Relaxed structures: P63/mmc InGaO3(10-12) on Pa-3 MgSe2(100)

2 cells of InGaO3(10-12) on 2 of MgSe2(100), with [1-210] along [010]; the film is strained by −3.0% and −3.4% in the plane and +2.9% along its normal. The learned potential PET-MAD placed the film on the substrate, for up to three pairs of terminations. DFT then relaxed up to 6 Å on each side of the interface, with the rest of the substrate held and the rest of the film rigid, and the same atoms of each slab alone.

The interface (28 Ga, 28 In, 24 Mg, 84 O and 48 Se atoms), relaxed in r2SCAN+rVV10:
212
Lattice="6.4411 0 0 0 12.8822 0 0 0 50.4" pbc="T T F"
Se 5.731 0.814 6.516
Se 3.928 4.031 6.512
Se 5.731 7.255 6.516
Se 3.928 10.472 6.512
Mg 3.337 0.027 7.442
Mg 6.322 3.251 7.442
Mg 3.337 6.468 7.442
Mg 6.322 9.692 7.442
Se 2.534 2.607 7.833
Se 0.686 5.831 7.836
Se 2.534 9.049 7.833
Se 0.686 12.272 7.836
Se 5.732 2.509 9.867
Se 3.929 5.727 9.868
Se 5.732 8.95 9.867
Se 3.929 12.168 9.868
Mg 3.185 3.2 10.459
Mg 0.034 6.424 10.462
Mg 3.185 9.642 10.459
Mg 0.034 12.865 10.462
Se 2.534 0.686 11.187
Se 0.686 3.907 11.187
Se 2.534 7.127 11.187
Se 0.686 10.348 11.187
Se 5.755 0.686 13.035
Se 3.907 3.907 13.035
Se 5.755 7.127 13.035
Se 3.907 10.348 13.035
Mg 3.22 0 13.721
Mg 0 3.22 13.721
Mg 3.22 6.441 13.721
Mg 0 9.662 13.721
Se 2.534 2.534 14.408
Se 0.686 5.755 14.408
Se 2.534 8.976 14.408
Se 0.686 12.196 14.408
Se 5.755 2.534 16.256
Se 3.907 5.755 16.256
Se 5.755 8.976 16.256
Se 3.907 12.196 16.256
Mg 0 0 16.942
Mg 3.22 3.22 16.942
Mg 0 6.441 16.942
Mg 3.22 9.662 16.942
Se 2.534 0.686 17.628
Se 0.686 3.907 17.628
Se 2.534 7.127 17.628
Se 0.686 10.348 17.628
Se 5.755 0.765 19.408
Se 3.921 3.893 19.533
Se 5.75 7.081 19.498
Se 3.891 10.333 19.475
Mg 3.25 0.04 20.134
Mg 0.062 3.245 20.233
Mg 3.206 6.435 20.169
Mg 6.395 9.597 20.157
Se 0.701 12.175 20.639
Se 0.695 5.776 20.932
Se 2.518 8.965 20.854
Se 2.596 2.539 20.975
Se 3.886 5.708 22.708
Se 5.714 9 22.724
Se 3.916 12.144 22.653
Mg 6.414 0.153 22.921
Se 5.756 2.632 22.894
Mg 6.384 6.409 23.506
Mg 3.157 9.669 23.475
Se 0.681 10.671 23.663
Se 2.433 0.616 23.898
Mg 3.374 3.323 23.925
Se 2.709 7.115 24.225
Se 0.786 3.909 24.265
O 5.998 6.458 25.389
O 2.852 9.768 25.522
O 3.684 4.164 25.668
O 5.962 9.2 25.963
O 1.123 1.515 26.193
O 4.365 1.495 26.166
Ga 1.099 10.08 26.177
In 4.254 6.115 26.409
Ga 4.419 9.953 26.434
In 2.757 0.212 26.589
In 5.961 0.384 26.848
In 0.939 6.878 26.797
O 1.1 11.725 27.038
O 4.431 11.734 26.961
Ga 1.075 3.131 27.12
Ga 4.235 3.111 27.105
O 1.067 4.872 27.8
O 2.794 6.957 27.809
O 1.168 8.982 27.908
O 5.928 2.587 28.048
O 2.651 2.69 28.108
O 4.385 4.732 28.089
O 5.763 7.018 28.12
O 4.298 9.283 28.169
O 2.788 0.166 28.824
Ga 2.723 8.673 28.884
Ga 5.949 8.715 28.893
O 5.916 0.149 28.962
In 2.72 5.258 29.269
In 4.333 11.63 29.295
In 5.943 5.319 29.354
In 1.144 11.797 29.357
Ga 2.732 1.853 29.796
Ga 5.937 1.873 29.822
O 2.662 10.402 29.798
O 6.026 10.406 29.764
O 2.72 3.572 30.646
O 5.969 3.579 30.645
O 1.142 5.782 30.646
O 2.729 7.884 30.586
O 1.125 1.397 30.692
O 4.329 1.456 30.732
O 4.311 5.78 30.702
O 5.96 7.929 30.657
Ga 1.123 7.488 31.537
Ga 4.344 7.488 31.537
O 1.123 11.819 31.549
O 4.343 11.819 31.549
In 1.124 4.063 31.995
In 4.344 4.063 31.995
In 2.733 10.504 31.995
In 5.954 10.504 31.995
O 1.123 9.187 32.442
O 4.344 9.187 32.442
Ga 1.122 0.636 32.453
Ga 4.343 0.636 32.453
O 1.123 2.361 33.303
O 4.344 2.361 33.303
O 1.124 6.704 33.289
O 4.344 6.704 33.289
O 2.732 0.219 33.372
O 5.953 0.219 33.372
O 2.734 4.563 33.358
O 5.955 4.563 33.358
Ga 2.734 6.288 34.208
Ga 5.954 6.288 34.208
O 2.733 10.619 34.22
O 5.953 10.619 34.22
In 2.734 2.864 34.666
In 5.955 2.864 34.666
In 1.123 9.304 34.667
In 4.344 9.304 34.667
O 2.733 7.987 35.113
O 5.954 7.987 35.113
Ga 2.733 12.319 35.124
Ga 5.953 12.319 35.124
O 2.734 1.162 35.974
O 5.954 1.162 35.974
O 1.124 3.364 36.029
O 4.345 3.364 36.029
O 2.734 5.504 35.96
O 5.955 5.504 35.96
O 1.122 11.902 36.043
O 4.342 11.902 36.043
Ga 1.123 5.089 36.88
Ga 4.344 5.089 36.88
O 1.123 9.42 36.891
O 4.343 9.42 36.891
In 1.124 1.664 37.337
In 4.344 1.664 37.337
In 2.733 8.105 37.338
In 5.954 8.105 37.338
O 1.123 6.788 37.784
O 4.344 6.788 37.784
Ga 1.122 11.119 37.796
Ga 4.343 11.119 37.796
O 1.122 4.286 38.592
O 4.343 4.286 38.592
O 2.733 2.134 38.722
O 5.954 2.134 38.722
O 2.732 10.721 38.729
O 5.952 10.721 38.729
O 1.121 12.836 38.655
O 4.342 12.836 38.655
Ga 2.732 3.895 39.455
Ga 5.953 3.895 39.455
O 2.732 8.22 39.516
O 5.953 8.22 39.516
In 2.732 0.336 40.016
In 5.952 0.336 40.016
In 1.122 6.963 40.042
In 4.343 6.963 40.042
O 2.733 5.605 40.407
O 5.954 5.605 40.407
Ga 2.733 9.896 40.494
Ga 5.953 9.896 40.494
O 2.731 3.223 41.236
O 5.951 3.223 41.236
O 1.122 9.29 41.303
O 4.343 9.29 41.303
O 1.12 0.98 41.377
O 4.341 0.98 41.377
O 2.732 11.568 41.368
O 5.953 11.568 41.368
Ga 1.121 2.654 42.054
Ga 4.341 2.654 42.054
O 1.121 6.717 42.449
O 4.342 6.717 42.449
In 2.732 5.3 42.577
In 5.952 5.3 42.577
In 1.122 12.168 42.89
In 4.342 12.168 42.89
Ga 1.121 8.533 43.067
Ga 4.342 8.533 43.067
O 1.122 4.051 43.242
O 4.342 4.051 43.242
O 2.732 8.923 43.755
O 5.952 8.923 43.755
O 2.731 12.788 43.896
O 5.952 12.788 43.896

The strained slab of P63/mmc InGaO3(10-12) alone (28 Ga, 28 In and 84 O atoms), relaxed in r2SCAN+rVV10:
140
Lattice="6.4411 0 0 0 12.8822 0 0 0 32" pbc="T T F"
O 6.08 6.231 6.764
O 5.938 9.711 6.917
O 2.703 9.636 6.962
O 3.268 4.393 7.261
O 1.114 1.641 7.414
O 4.296 1.561 7.418
Ga 1.094 10.097 7.621
Ga 4.326 10.065 7.61
In 4.381 6.051 7.859
In 2.706 0.404 8.108
In 5.921 0.473 8.127
In 0.995 6.718 8.12
O 1.094 11.845 8.334
O 4.323 11.834 8.282
Ga 4.129 3.173 8.361
Ga 1.127 3.108 8.562
O 2.808 6.965 9.112
O 1.086 8.98 9.24
O 5.925 2.525 9.345
O 1.085 4.808 9.284
O 4.327 9.297 9.387
O 2.671 2.514 9.454
O 5.787 6.981 9.469
O 4.405 4.638 9.562
Ga 2.728 8.691 10.143
Ga 5.911 8.693 10.231
O 2.763 0.123 10.282
O 5.892 0.131 10.28
In 4.323 11.59 10.592
In 2.744 5.306 10.662
In 1.107 11.775 10.706
In 5.959 5.311 10.756
Ga 5.921 1.857 11.144
O 2.649 10.366 11.111
O 5.997 10.38 11.121
Ga 2.73 1.829 11.209
O 2.73 7.851 11.869
O 2.711 3.567 11.988
O 5.969 3.554 12.001
O 1.151 5.77 12.033
O 5.952 7.902 11.998
O 1.097 1.39 12.054
O 4.338 1.457 12.101
O 4.319 5.767 12.086
Ga 1.118 7.471 12.887
Ga 4.339 7.471 12.887
O 1.117 11.802 12.898
O 4.338 11.802 12.898
In 1.119 4.046 13.344
In 4.339 4.046 13.344
In 2.728 10.487 13.345
In 5.949 10.487 13.345
Ga 1.117 0.619 13.803
Ga 4.337 0.619 13.803
O 1.118 9.17 13.791
O 4.338 9.17 13.791
O 1.118 6.687 14.638
O 4.339 6.687 14.638
O 2.727 0.202 14.722
O 5.947 0.202 14.722
O 1.118 2.344 14.652
O 4.339 2.344 14.652
O 2.729 4.546 14.708
O 5.949 4.546 14.708
Ga 2.728 6.271 15.558
Ga 5.949 6.271 15.558
O 2.728 10.602 15.569
O 5.948 10.602 15.569
In 2.729 2.847 16.015
In 5.949 2.847 16.015
In 1.118 9.287 16.016
In 4.338 9.287 16.016
O 2.728 7.971 16.462
O 5.949 7.971 16.462
Ga 2.727 12.302 16.474
Ga 5.948 12.302 16.474
O 2.728 1.145 17.323
O 5.949 1.145 17.323
O 2.729 5.487 17.309
O 5.949 5.487 17.309
O 1.119 3.347 17.379
O 4.339 3.347 17.379
O 1.117 11.885 17.393
O 4.337 11.885 17.393
Ga 1.118 5.072 18.229
Ga 4.339 5.072 18.229
O 1.117 9.403 18.24
O 4.338 9.403 18.24
In 1.119 1.647 18.686
In 4.339 1.647 18.686
In 2.728 8.088 18.687
In 5.949 8.088 18.687
O 1.118 6.771 19.134
O 4.338 6.771 19.134
Ga 1.117 11.102 19.145
Ga 4.337 11.102 19.145
O 1.117 4.269 19.942
O 4.338 4.269 19.942
O 1.116 12.819 20.004
O 4.337 12.819 20.004
O 2.728 2.117 20.071
O 5.948 2.117 20.071
O 2.727 10.704 20.078
O 5.947 10.704 20.078
Ga 2.727 3.878 20.804
Ga 5.948 3.878 20.804
O 2.727 8.203 20.865
O 5.948 8.203 20.865
In 2.726 0.319 21.366
In 5.947 0.319 21.366
In 1.117 6.946 21.391
In 4.338 6.946 21.391
O 2.728 5.588 21.756
O 5.948 5.588 21.756
Ga 2.728 9.879 21.843
Ga 5.948 9.879 21.843
O 2.725 3.206 22.586
O 5.946 3.206 22.586
O 1.115 0.963 22.727
O 4.335 0.963 22.727
O 1.117 9.273 22.652
O 4.338 9.273 22.652
O 2.727 11.551 22.717
O 5.948 11.551 22.717
Ga 1.115 2.636 23.403
Ga 4.336 2.636 23.403
O 1.116 6.7 23.798
O 4.337 6.7 23.798
In 2.726 5.283 23.927
In 5.947 5.283 23.927
In 1.116 12.152 24.239
In 4.337 12.152 24.239
Ga 1.116 8.516 24.416
Ga 4.337 8.516 24.416
O 1.116 4.034 24.591
O 4.337 4.034 24.591
O 2.726 8.906 25.105
O 5.947 8.906 25.105
O 2.726 12.771 25.245
O 5.946 12.771 25.245
